Relaxed structures from a DFT study of Mn substituting for Al at the metastable form of the Σ5 (310)[001] symmetric tilt grain boundary in θ-CuAl2

They can include metastable forms and reference structures, such as a clean host or a free molecule. Learned potentials proposed many of the starting structures, and made any amorphous part.

A periodic cell (112 Al and 56 Cu atoms), relaxed in r2SCAN with the first 24 atoms held:
168
Lattice="9.5995 0 0 -2.3999 9.4891 0 0 0 26.8257" pbc="T T T"
Al 3.6 2.923 0.104
Al 8.4 2.923 0.104
Al -1.199 8.609 0.603
Al 3.6 8.609 0.603
Al 1.2 2.203 1.254
Al 6 2.203 1.254
Cu 0.021 4.552 1.333
Cu 2.38 4.552 1.333
Cu 4.82 4.552 1.333
Cu 7.179 4.552 1.333
Al 3.6 0.436 1.421
Al 8.4 0.436 1.421
Al 1.2 6.786 1.358
Al 6 6.786 1.358
Al 1.2 6.831 25.486
Al 6 6.831 25.486
Al 1.2 3.562 25.773
Al 6 3.562 25.773
Cu 0.025 1.041 26.032
Cu 2.376 1.041 26.032
Cu 4.824 1.041 26.032
Cu 7.175 1.041 26.032
Al -1.199 5.928 26.422
Al 3.6 5.928 26.422
Al 3.594 2.871 2.873
Al 8.389 2.872 2.868
Al -1.202 6.119 2.869
Al 3.597 6.118 2.871
Cu -0.002 8.339 2.966
Cu 2.397 8.334 2.977
Cu 4.795 8.338 2.968
Cu 7.199 8.333 2.964
Al 1.195 1 3.529
Al 5.988 1.001 3.532
Al 1.195 4.301 3.546
Al 5.994 4.303 3.546
Al 1.192 6.76 4.617
Al 5.99 6.764 4.621
Al 3.592 0.362 4.719
Al 8.391 0.366 4.695
Cu -0.013 2.64 5.04
Cu 7.186 2.638 5.047
Cu 2.393 2.636 5.051
Cu 4.786 2.639 5.054
Al -1.211 4.897 5.283
Al 3.59 4.894 5.283
Al -1.208 8.094 5.257
Al 3.594 8.091 5.273
Al 1.194 0.997 6.556
Al 5.974 0.993 6.56
Al 5.981 4.242 6.64
Al 1.188 4.253 6.614
Cu -0.011 6.505 6.86
Cu 2.387 6.485 6.869
Cu 4.782 6.474 6.876
Cu 7.184 6.499 6.871
Al 5.974 8.723 7.119
Al 8.386 2.412 7.234
Al 1.187 8.725 7.163
Al 3.584 2.409 7.273
Al -1.215 4.874 8.388
Al 3.581 8.068 8.45
Al 3.578 4.844 8.46
Al -1.224 8.078 8.454
Cu -0.022 0.777 8.759
Cu 2.38 0.796 8.832
Cu 4.779 0.787 8.826
Cu 7.172 0.787 8.783
Al 1.237 3.064 8.999
Al 5.939 3.058 9.036
Al 1.21 6.239 9.099
Al 5.968 6.164 9.098
Al 8.411 2.536 10.096
Al 5.931 8.561 10.292
Al 3.594 2.326 10.42
Al 1.184 8.626 10.391
Cu 0 4.642 10.577
Cu 2.384 4.518 10.711
Cu 4.758 4.56 10.749
Cu 7.187 4.616 10.687
Al -1.192 6.883 10.82
Al 3.529 6.853 10.798
Al 1.159 0.386 10.961
Al 5.929 0.511 11.043
Al 8.32 1.134 12.232
Al 6.028 2.981 12.248
Al 5.981 6.101 12.223
Al 1.143 5.851 12.359
Cu -0.019 8.422 12.64
Cu 2.335 8.404 12.642
Cu 4.761 8.422 12.648
Al -0.914 3.691 12.713
Cu 7.154 8.458 12.658
Al 3.318 3.395 12.923
Al -1.242 6.522 13.541
Al 3.552 6.45 13.462
Al 3.533 0.836 14.033
Al 8.357 0.308 14.588
Cu 7.141 4.723 14.572
Cu 4.763 4.75 14.623
Cu -0.028 4.787 14.703
Cu 2.329 4.804 14.704
Al 5.935 7.044 14.724
Al 1.171 7.154 14.673
Al 1.149 2.567 14.783
Al 5.929 2.55 14.899
Al 3.433 8.88 14.945
Al -1.125 8.888 14.962
Al 3.547 3.314 16.329
Al 8.338 3.299 16.319
Al -1.235 6.429 16.286
Al 3.548 6.443 16.279
Cu 2.357 1.085 16.448
Cu -0.02 1.094 16.522
Cu 4.728 1.074 16.452
Cu 7.127 1.076 16.529
Al 1.159 5.114 16.943
Al 5.953 5.083 16.907
Al 1.154 8.4 16.938
Al 5.954 8.399 16.985
Al 1.17 2.701 18.089
Al 5.952 2.693 18.092
Al -1.231 9.042 18.177
Al 3.539 9.041 18.183
Cu -0.037 6.79 18.474
Cu 2.363 6.787 18.474
Cu 4.76 6.782 18.466
Cu 7.164 6.781 18.456
Al 3.558 1.385 18.741
Al 8.367 4.55 18.714
Al 3.569 4.553 18.718
Al 8.361 1.378 18.774
Al 5.977 8.449 19.982
Al 1.179 8.461 19.972
Al 1.168 5.238 20.089
Al 5.972 5.238 20.081
Cu -0.023 3.014 20.34
Cu 2.376 3.02 20.34
Cu 4.776 3.016 20.336
Cu 7.176 3.025 20.344
Al 1.187 0.786 20.566
Al 5.985 0.788 20.568
Al -1.224 7.076 20.692
Al 3.574 7.075 20.696
Al 3.584 1.447 21.909
Al 8.384 1.447 21.914
Al 3.591 4.676 21.911
Al 8.391 4.677 21.913
Cu -0.015 8.729 22.193
Cu 2.396 8.736 22.197
Cu 4.783 8.728 22.198
Cu 7.197 8.734 22.197
Al 1.195 6.49 22.461
Al 5.996 6.491 22.455
Al 1.19 3.348 22.587
Al 5.987 3.347 22.587
Al 1.195 0.915 23.761
Al 5.997 0.917 23.762
Al -1.203 7.264 23.884
Al 3.596 7.263 23.884
Al 3.602 2.692 24.245
Al 8.398 2.689 24.248
Cu -0.009 5.009 24.176
Cu 2.406 5.006 24.174
Cu 4.792 5.009 24.175
Cu 7.206 5.007 24.171
Al 1.194 9.143 24.35
Al 5.995 9.143 24.351

A periodic cell (111 Al, 56 Cu and 1 Mn atoms, net moment 2.7 μB), relaxed in r2SCAN with the first 24 atoms held:
168
Lattice="9.5995 0 0 -2.3999 9.4891 0 0 0 26.8257" pbc="T T T"
Al 3.6 2.923 0.104
Al 8.4 2.923 0.104
Al -1.199 8.609 0.603
Al 3.6 8.609 0.603
Al 1.2 2.203 1.254
Al 6 2.203 1.254
Cu 0.021 4.552 1.333
Cu 2.38 4.552 1.333
Cu 4.82 4.552 1.333
Cu 7.179 4.552 1.333
Al 3.6 0.436 1.421
Al 8.4 0.436 1.421
Al 1.2 6.786 1.358
Al 6 6.786 1.358
Al 1.2 6.831 25.486
Al 6 6.831 25.486
Al 1.2 3.562 25.773
Al 6 3.562 25.773
Cu 0.025 1.041 26.032
Cu 2.376 1.041 26.032
Cu 4.824 1.041 26.032
Cu 7.175 1.041 26.032
Al -1.199 5.928 26.422
Al 3.6 5.928 26.422
Al 3.591 2.872 2.88
Al 8.392 2.873 2.877
Al -1.203 6.119 2.877
Al 3.597 6.121 2.872
Cu -0.004 8.344 2.978
Cu 2.396 8.338 2.977
Cu 4.796 8.343 2.973
Cu 7.197 8.34 2.978
Al 1.192 1.009 3.542
Al 5.99 1.008 3.539
Al 1.196 4.304 3.55
Al 5.995 4.305 3.552
Al 1.19 6.764 4.625
Al 5.99 6.769 4.622
Al 3.592 0.367 4.728
Al 8.393 0.367 4.725
Cu -0.015 2.643 5.061
Cu 2.386 2.643 5.07
Cu 4.789 2.645 5.063
Cu 7.194 2.64 5.062
Al -1.208 4.905 5.292
Al 3.591 4.911 5.29
Al -1.207 8.11 5.282
Al 3.59 8.111 5.27
Al 1.181 1.006 6.599
Al 5.983 1.007 6.596
Al 1.176 4.267 6.629
Al 5.997 4.278 6.613
Cu -0.02 6.5 6.881
Cu 2.385 6.513 6.871
Cu 4.793 6.526 6.872
Cu 7.19 6.512 6.877
Al 1.169 8.746 7.178
Al 5.982 8.752 7.184
Al 3.586 2.412 7.252
Al 8.377 2.405 7.284
Al 3.605 4.912 8.395
Al -1.204 4.851 8.47
Al -1.22 8.082 8.481
Al 3.568 8.11 8.454
Cu -0.028 0.789 8.84
Cu 2.379 0.811 8.885
Cu 4.772 0.806 8.856
Cu 7.159 0.815 8.872
Al 1.123 3.074 9.006
Al 6.096 3.114 8.99
Al 1.168 6.161 9.087
Al 6.033 6.278 9.111
Al 3.65 2.672 10.017
Al 1.159 8.505 10.325
Al 8.403 2.305 10.446
Al 5.922 8.664 10.424
Cu 4.835 4.699 10.598
Cu 7.222 4.523 10.745
Cu 2.417 4.671 10.671
Cu 0.004 4.49 10.777
Al -1.24 6.818 10.81
Al 3.611 6.929 10.812
Al 1.085 0.395 11.062
Al 5.933 0.6 11.143
Mn 3.415 1.089 11.821
Al 1.432 2.889 12.181
Al 1.183 6.061 12.235
Al 5.962 5.874 12.363
Al 4.11 3.382 12.724
Cu 7.12 8.344 12.658
Cu -0.04 8.364 12.67
Cu 2.345 8.432 12.667
Cu 4.764 8.408 12.654
Al 8.295 3.324 12.969
Al -1.229 6.414 13.467
Al 3.56 6.453 13.477
Al 8.337 0.757 14.057
Al 3.573 0.62 14.277
Cu 2.36 4.654 14.497
Cu -0.012 4.766 14.682
Cu 4.794 4.751 14.653
Cu 7.159 4.767 14.689
Al 1.173 7.074 14.682
Al 5.962 7.128 14.678
Al 6.013 2.54 14.78
Al 1.079 2.536 14.864
Al -1.288 8.868 14.914
Al 3.596 8.851 14.94
Al 3.569 6.388 16.249
Al 3.544 3.279 16.277
Al 8.357 3.281 16.337
Al -1.235 6.438 16.275
Cu -0.063 1.036 16.438
Cu 2.345 1.05 16.43
Cu 7.156 1.044 16.433
Cu 4.767 1.059 16.433
Al 1.174 5.071 16.893
Al 5.965 5.089 16.921
Al 1.155 8.388 16.921
Al 5.955 8.376 16.933
Al 1.161 2.659 18.059
Al 5.966 2.665 18.054
Al -1.243 9.025 18.146
Al 3.554 9.024 18.144
Cu 2.367 6.762 18.431
Cu -0.032 6.771 18.455
Cu 4.762 6.767 18.453
Cu 7.167 6.766 18.46
Al 3.563 1.36 18.715
Al 8.36 1.36 18.727
Al 3.571 4.525 18.683
Al 8.372 4.538 18.708
Al 1.18 8.443 19.954
Al 5.981 8.44 19.961
Al 1.18 5.222 20.068
Al 5.967 5.221 20.075
Cu -0.021 2.999 20.321
Cu 2.379 3.002 20.315
Cu 4.779 2.992 20.312
Cu 7.176 3.002 20.322
Al 1.187 0.768 20.542
Al 5.988 0.764 20.539
Al -1.219 7.063 20.684
Al 3.576 7.06 20.675
Al 3.587 1.437 21.897
Al 8.384 1.435 21.897
Al 3.593 4.659 21.896
Al 8.392 4.662 21.9
Cu -0.014 8.721 22.184
Cu 2.398 8.724 22.18
Cu 4.785 8.718 22.183
Cu 7.198 8.726 22.187
Al 1.198 6.479 22.444
Al 5.996 6.48 22.45
Al 1.19 3.339 22.57
Al 5.991 3.339 22.571
Al 1.198 0.91 23.757
Al 5.996 0.908 23.755
Al -1.201 7.253 23.871
Al 3.597 7.257 23.877
Al 3.599 2.683 24.24
Al 8.4 2.686 24.24
Cu -0.007 5.002 24.169
Cu 2.407 5 24.163
Cu 4.792 5.002 24.167
Cu 7.206 5 24.167
Al 1.197 9.141 24.341
Al 5.994 9.141 24.342

A periodic cell (112 Al and 56 Cu atoms), relaxed in r2SCAN with the first 24 atoms held:
168
Lattice="9.5995 0 0 -2.3999 9.4891 0 0 0 26.8257" pbc="T T T"
Al 3.6 2.923 0.104
Al 8.4 2.923 0.104
Al -1.199 8.609 0.603
Al 3.6 8.609 0.603
Al 1.2 2.203 1.254
Al 6 2.203 1.254
Cu 0.021 4.552 1.333
Cu 2.38 4.552 1.333
Cu 4.82 4.552 1.333
Cu 7.179 4.552 1.333
Al 3.6 0.436 1.421
Al 8.4 0.436 1.421
Al 1.2 6.786 1.358
Al 6 6.786 1.358
Al 1.2 6.831 25.486
Al 6 6.831 25.486
Al 1.2 3.562 25.773
Al 6 3.562 25.773
Cu 0.025 1.041 26.032
Cu 2.376 1.041 26.032
Cu 4.824 1.041 26.032
Cu 7.175 1.041 26.032
Al -1.199 5.928 26.422
Al 3.6 5.928 26.422
Al 3.589 2.872 2.868
Al 8.394 2.871 2.873
Al -1.203 6.118 2.871
Al 3.598 6.119 2.869
Cu -0.004 8.338 2.969
Cu 2.399 8.333 2.964
Cu 4.798 8.339 2.966
Cu 7.197 8.334 2.977
Al 1.188 1.001 3.532
Al 5.995 1 3.529
Al 1.194 4.304 3.546
Al 5.995 4.302 3.546
Al 1.191 6.765 4.621
Al 5.992 6.76 4.617
Al 3.591 0.366 4.695
Al 8.392 0.362 4.719
Cu 2.386 2.638 5.047
Cu 4.787 2.64 5.04
Cu -0.014 2.639 5.054
Cu 7.192 2.636 5.051
Al -1.21 4.894 5.283
Al 3.589 4.897 5.282
Al -1.206 8.091 5.273
Al 3.591 8.094 5.257
Al 1.174 0.993 6.56
Al 5.993 0.997 6.556
Al 1.181 4.242 6.64
Al 5.987 4.253 6.614
Cu -0.017 6.474 6.876
Cu 2.385 6.499 6.871
Cu 4.789 6.505 6.859
Cu 7.186 6.486 6.869
Al 1.174 8.723 7.119
Al 3.586 2.412 7.234
Al 5.986 8.726 7.163
Al 8.384 2.409 7.273
Al 3.585 4.874 8.388
Al -1.219 8.069 8.45
Al -1.222 4.844 8.46
Al 3.575 8.078 8.454
Cu -0.02 0.787 8.826
Cu 2.372 0.787 8.784
Cu 4.778 0.778 8.76
Cu 7.18 0.797 8.832
Al 1.14 3.058 9.036
Al 6.036 3.065 8.999
Al 1.168 6.164 9.098
Al 6.01 6.239 9.099
Al 3.611 2.536 10.096
Al 1.131 8.561 10.292
Al 8.393 2.326 10.42
Al 5.984 8.626 10.391
Cu 4.8 4.642 10.577
Cu 7.184 4.518 10.711
Cu -0.042 4.56 10.749
Cu 2.388 4.617 10.687
Al -1.271 6.853 10.798
Al 3.608 6.884 10.82
Al 5.959 0.387 10.961
Al 1.129 0.511 11.044
Al 3.52 1.134 12.232
Al 1.228 2.982 12.248
Al 1.181 6.101 12.223
Al 5.943 5.851 12.359
Cu -0.039 8.422 12.648
Cu 4.781 8.422 12.64
Cu 7.135 8.404 12.642
Al 3.886 3.691 12.713
Cu 2.354 8.458 12.658
Al 8.117 3.395 12.923
Al -1.248 6.45 13.461
Al 3.558 6.522 13.541
Al 8.333 0.836 14.033
Al 3.557 0.308 14.588
Cu 2.341 4.723 14.572
Cu -0.037 4.75 14.623
Cu 4.772 4.787 14.703
Cu 7.128 4.804 14.703
Al 1.135 7.044 14.724
Al 5.971 7.154 14.673
Al 5.949 2.567 14.782
Al 1.129 2.549 14.899
Al -1.367 8.88 14.945
Al 3.675 8.888 14.962
Al 3.538 3.299 16.319
Al 8.347 3.314 16.329
Al -1.252 6.443 16.279
Al 3.565 6.429 16.286
Cu 7.157 1.085 16.448
Cu -0.072 1.074 16.452
Cu 2.327 1.076 16.529
Cu 4.779 1.094 16.522
Al 1.153 5.083 16.907
Al 5.959 5.114 16.943
Al 5.953 8.399 16.938
Al 1.154 8.399 16.985
Al 1.152 2.693 18.092
Al 5.97 2.701 18.089
Al -1.261 9.041 18.183
Al 3.568 9.042 18.177
Cu -0.04 6.782 18.466
Cu 2.364 6.78 18.456
Cu 4.762 6.79 18.474
Cu 7.163 6.786 18.474
Al 8.357 1.385 18.741
Al 3.567 4.55 18.714
Al 8.369 4.553 18.717
Al 3.561 1.378 18.774
Al 1.178 8.449 19.982
Al 5.978 8.461 19.972
Al 1.172 5.238 20.081
Al 5.968 5.238 20.089
Cu -0.024 3.016 20.336
Cu 2.376 3.025 20.344
Cu 4.777 3.014 20.34
Cu 7.176 3.02 20.34
Al 1.185 0.788 20.568
Al 5.987 0.786 20.566
Al -1.226 7.075 20.696
Al 3.575 7.076 20.692
Al 3.584 1.447 21.913
Al 8.384 1.447 21.909
Al 3.591 4.677 21.913
Al 8.39 4.676 21.911
Cu -0.017 8.728 22.198
Cu 2.397 8.734 22.197
Cu 4.785 8.729 22.193
Cu 7.196 8.736 22.197
Al 1.196 6.491 22.455
Al 5.995 6.49 22.461
Al 1.188 3.347 22.587
Al 5.989 3.348 22.587
Al 1.197 0.917 23.762
Al 5.995 0.915 23.761
Al -1.203 7.263 23.884
Al 3.597 7.264 23.884
Al 3.598 2.689 24.248
Al 8.402 2.692 24.245
Cu -0.008 5.009 24.175
Cu 2.406 5.007 24.171
Cu 4.791 5.009 24.176
Cu 7.206 5.006 24.174
Al 5.994 9.143 24.35
Al 1.195 9.142 24.351

A periodic cell (111 Al, 56 Cu and 1 Mn atoms, net moment 3.6 μB), relaxed in r2SCAN with the first 24 atoms held:
168
Lattice="9.5995 0 0 -2.3999 9.4891 0 0 0 26.8257" pbc="T T T"
Al 3.6 2.923 0.104
Al 8.4 2.923 0.104
Al -1.199 8.609 0.603
Al 3.6 8.609 0.603
Al 1.2 2.203 1.254
Al 6 2.203 1.254
Cu 0.021 4.552 1.333
Cu 2.38 4.552 1.333
Cu 4.82 4.552 1.333
Cu 7.179 4.552 1.333
Al 3.6 0.436 1.421
Al 8.4 0.436 1.421
Al 1.2 6.786 1.358
Al 6 6.786 1.358
Al 1.2 6.831 25.486
Al 6 6.831 25.486
Al 1.2 3.562 25.773
Al 6 3.562 25.773
Cu 0.025 1.041 26.032
Cu 2.376 1.041 26.032
Cu 4.824 1.041 26.032
Cu 7.175 1.041 26.032
Al -1.199 5.928 26.422
Al 3.6 5.928 26.422
Al 3.589 2.861 2.873
Al 8.389 2.862 2.874
Al -1.202 6.096 2.89
Al 3.597 6.096 2.888
Cu -0.004 8.317 2.974
Cu 2.395 8.312 2.978
Cu 4.795 8.317 2.972
Cu 7.195 8.312 2.977
Al 1.188 0.973 3.525
Al 5.986 0.973 3.526
Al 1.191 4.268 3.551
Al 5.99 4.268 3.551
Al 1.184 6.721 4.634
Al 5.986 6.723 4.635
Al 3.586 0.326 4.721
Al 8.388 0.327 4.714
Cu -0.02 2.597 5.056
Cu 2.384 2.594 5.056
Cu 4.779 2.598 5.055
Cu 7.183 2.592 5.057
Al -1.219 4.846 5.298
Al 3.58 4.845 5.298
Al -1.212 8.03 5.281
Al 3.586 8.032 5.278
Al 1.176 0.935 6.554
Al 5.967 0.938 6.557
Al 1.176 4.181 6.655
Al 5.976 4.178 6.657
Cu -0.026 6.412 6.902
Cu 2.372 6.419 6.892
Cu 4.774 6.411 6.895
Cu 7.173 6.412 6.899
Al 5.972 8.644 7.133
Al 1.165 8.652 7.147
Al 3.571 2.357 7.278
Al 8.373 2.353 7.274
Al 3.564 4.776 8.471
Al 8.364 4.766 8.476
Al -1.231 7.987 8.489
Al 3.565 8.005 8.457
Cu -0.041 0.701 8.77
Cu 2.373 0.721 8.796
Cu 4.755 0.722 8.797
Cu 7.174 0.708 8.77
Al 1.173 2.952 9.045
Al 5.957 2.954 9.044
Al 1.166 6.12 9.148
Al 5.97 6.117 9.148
Al 5.964 8.535 10.347
Al 1.165 8.541 10.351
Al 3.56 2.192 10.547
Al 8.36 2.194 10.466
Cu -0.047 4.456 10.726
Cu 2.37 4.48 10.718
Cu 4.749 4.481 10.717
Cu 7.169 4.456 10.729
Al 3.567 6.784 10.807
Al 1.151 0.337 10.943
Al 5.977 0.331 10.945
Al -1.239 6.766 10.851
Al 1.179 2.689 12.069
Al 5.928 2.685 12.063
Al 1.146 5.781 12.439
Al 5.972 5.765 12.447
Cu -0.01 8.413 12.608
Cu 2.347 8.389 12.612
Cu 4.783 8.403 12.617
Cu 7.136 8.445 12.624
Al 8.353 3.582 12.995
Mn 3.553 3.416 13.066
Al 3.563 6.459 13.449
Al -1.244 6.569 13.543
Al 3.575 0.851 13.994
Al 8.358 0.879 14.001
Al 1.207 2.696 14.749
Al 5.923 2.691 14.746
Al 1.181 7.286 14.659
Al 5.937 7.282 14.66
Cu -0.023 4.924 14.76
Cu 2.331 4.948 14.79
Cu 4.788 4.942 14.79
Cu 7.144 4.927 14.766
Al -1.229 9.045 14.827
Al 3.557 9.024 14.821
Al 3.562 3.368 16.282
Al 8.363 3.38 16.302
Al -1.225 6.631 16.295
Al 3.566 6.635 16.288
Cu 2.37 1.146 16.398
Cu -0.029 1.172 16.365
Cu 4.771 1.153 16.401
Cu 7.164 1.169 16.363
Al 1.175 8.497 16.941
Al 5.971 8.511 16.934
Al 1.167 5.22 16.981
Al 5.966 5.223 16.981
Al 1.183 2.753 18.046
Al 5.975 2.755 18.048
Al -1.23 9.154 18.13
Al 3.576 9.155 18.129
Cu -0.023 6.888 18.478
Cu 2.382 6.884 18.483
Cu 4.774 6.896 18.479
Cu 7.179 6.888 18.47
Al 3.581 1.454 18.695
Al 8.376 1.464 18.68
Al 3.585 4.635 18.696
Al 8.383 4.638 18.707
Al 1.191 8.552 19.966
Al 5.992 8.56 19.958
Al 1.183 5.305 20.08
Al 5.982 5.312 20.078
Cu -0.009 3.074 20.311
Cu 2.391 3.082 20.312
Cu 4.791 3.08 20.311
Cu 7.191 3.084 20.317
Al 1.197 0.845 20.543
Al 5.998 0.849 20.543
Al -1.213 7.13 20.694
Al 3.592 7.133 20.697
Al 3.595 1.5 21.883
Al 8.396 1.502 21.888
Al 3.603 4.717 21.905
Al 8.401 4.718 21.905
Cu -0.008 8.781 22.184
Cu 2.406 8.787 22.186
Cu 4.793 8.784 22.181
Cu 7.204 8.785 22.184
Al 1.198 6.536 22.466
Al 6 6.537 22.466
Al 1.198 3.378 22.568
Al 5.998 3.378 22.57
Al 1.201 0.948 23.76
Al 6 0.949 23.761
Al -1.197 7.292 23.873
Al 3.603 7.291 23.868
Al 3.602 2.708 24.241
Al 8.402 2.708 24.243
Cu -0.004 5.026 24.17
Cu 2.41 5.024 24.169
Cu 4.795 5.027 24.171
Cu 7.21 5.025 24.17
Al 1.199 9.15 24.343
Al 5.998 9.151 24.342

A periodic cell (111 Al, 56 Cu and 1 Mn atoms, net moment 3.7 μB), relaxed in r2SCAN with the first 24 atoms held:
168
Lattice="9.5995 0 0 -2.3999 9.4891 0 0 0 26.8257" pbc="T T T"
Al 3.6 2.923 0.104
Al 8.4 2.923 0.104
Al -1.199 8.609 0.603
Al 3.6 8.609 0.603
Al 1.2 2.203 1.254
Al 6 2.203 1.254
Cu 0.021 4.552 1.333
Cu 2.38 4.552 1.333
Cu 4.82 4.552 1.333
Cu 7.179 4.552 1.333
Al 3.6 0.436 1.421
Al 8.4 0.436 1.421
Al 1.2 6.786 1.358
Al 6 6.786 1.358
Al 1.2 6.831 25.486
Al 6 6.831 25.486
Al 1.2 3.562 25.773
Al 6 3.562 25.773
Cu 0.025 1.041 26.032
Cu 2.376 1.041 26.032
Cu 4.824 1.041 26.032
Cu 7.175 1.041 26.032
Al -1.199 5.928 26.422
Al 3.6 5.928 26.422
Al 3.59 2.858 2.872
Al 8.389 2.859 2.872
Al -1.203 6.092 2.89
Al 3.597 6.093 2.89
Cu -0.004 8.312 2.972
Cu 2.395 8.307 2.975
Cu 4.796 8.312 2.97
Cu 7.195 8.307 2.976
Al 1.188 0.968 3.519
Al 5.988 0.967 3.521
Al 5.992 4.261 3.55
Al 1.192 4.259 3.551
Al 1.186 6.713 4.633
Al 5.986 6.713 4.633
Al 3.588 0.319 4.712
Al 8.387 0.318 4.711
Cu -0.02 2.587 5.053
Cu 2.384 2.582 5.053
Cu 4.78 2.589 5.051
Cu 7.185 2.585 5.052
Al -1.216 4.834 5.296
Al 3.58 4.833 5.298
Al -1.211 8.016 5.279
Al 3.588 8.013 5.277
Al 1.172 0.921 6.546
Al 5.974 0.922 6.537
Al 1.177 4.162 6.66
Al 5.978 4.163 6.658
Cu -0.025 6.391 6.9
Cu 2.374 6.396 6.897
Cu 4.776 6.393 6.9
Cu 7.175 6.396 6.897
Al 1.168 8.625 7.13
Al 5.973 8.627 7.128
Al 3.571 2.342 7.269
Al 8.376 2.346 7.272
Al 3.566 4.754 8.479
Al 8.367 4.757 8.488
Al -1.232 7.969 8.484
Al 3.569 7.97 8.477
Cu -0.039 0.69 8.77
Cu 2.373 0.692 8.769
Cu 4.76 0.692 8.755
Cu 7.173 0.694 8.751
Al 1.165 2.937 9.047
Al 5.969 2.936 9.047
Al 5.97 6.098 9.15
Al 1.17 6.097 9.151
Al 1.162 8.524 10.336
Al 5.973 8.525 10.335
Al 3.563 2.18 10.457
Al 8.36 2.179 10.459
Cu 2.368 4.446 10.734
Cu -0.044 4.451 10.749
Cu 4.755 4.451 10.73
Cu 7.168 4.452 10.747
Al 1.166 0.328 10.938
Al 5.968 0.336 10.906
Al -1.231 6.765 10.853
Al 3.568 6.768 10.851
Al 1.155 2.649 12.073
Al 5.954 2.649 12.066
Al 1.176 5.868 12.392
Al 5.953 5.87 12.388
Cu -0.006 8.425 12.629
Cu 7.143 8.428 12.634
Cu 2.337 8.457 12.587
Cu 4.8 8.454 12.583
Al 3.556 3.591 12.974
Al 8.354 3.582 12.992
Al -1.235 6.556 13.542
Al 3.566 6.608 13.556
Al 3.556 0.914 13.972
Al 8.392 0.904 13.986
Cu 2.345 4.937 14.72
Cu 4.784 4.93 14.716
Al 1.188 7.266 14.684
Al 5.939 7.267 14.681
Al 3.569 9.145 14.733
Al 1.169 2.693 14.772
Al 5.968 2.696 14.759
Cu -0.013 4.921 14.755
Cu 7.144 4.921 14.761
Al -1.226 9.034 14.842
Mn 3.571 6.848 16.245
Al 3.565 3.414 16.285
Al 8.376 3.387 16.312
Al -1.226 6.588 16.311
Cu -0.03 1.151 16.382
Cu 2.379 1.161 16.377
Cu 4.77 1.188 16.381
Cu 7.173 1.172 16.383
Al 1.237 5.279 16.954
Al 5.901 5.286 16.95
Al 1.196 8.499 16.957
Al 5.955 8.491 16.955
Al 1.177 2.792 18.023
Al 5.979 2.8 18.026
Al -1.225 9.156 18.123
Al 3.574 9.166 18.141
Cu -0.023 6.902 18.487
Cu 2.381 6.914 18.53
Cu 4.778 6.916 18.532
Cu 7.184 6.894 18.487
Al 3.582 1.481 18.677
Al 8.374 1.474 18.683
Al 3.583 4.686 18.682
Al 8.388 4.652 18.703
Al 1.191 8.576 19.974
Al 5.993 8.568 19.977
Al 1.181 5.322 20.085
Al 5.987 5.32 20.083
Cu -0.006 3.087 20.303
Cu 2.39 3.103 20.295
Cu 4.788 3.096 20.293
Cu 7.189 3.092 20.306
Al 1.197 0.859 20.534
Al 5.996 0.862 20.545
Al -1.21 7.138 20.705
Al 3.587 7.144 20.729
Al 3.593 1.522 21.879
Al 8.396 1.518 21.887
Al 3.599 4.718 21.908
Al 8.399 4.719 21.904
Cu -0.009 8.797 22.181
Cu 2.403 8.808 22.196
Cu 4.792 8.802 22.196
Cu 7.204 8.798 22.185
Al 1.196 6.55 22.472
Al 6 6.546 22.472
Al 1.197 3.383 22.563
Al 5.995 3.385 22.563
Al 1.2 0.958 23.761
Al 6.001 0.96 23.766
Al -1.199 7.301 23.875
Al 3.601 7.297 23.866
Al 3.599 2.714 24.242
Al 8.402 2.714 24.244
Cu -0.006 5.031 24.17
Cu 2.408 5.028 24.171
Cu 4.794 5.03 24.173
Cu 7.208 5.029 24.169
Al 1.195 9.155 24.345
Al 6.001 9.154 24.347
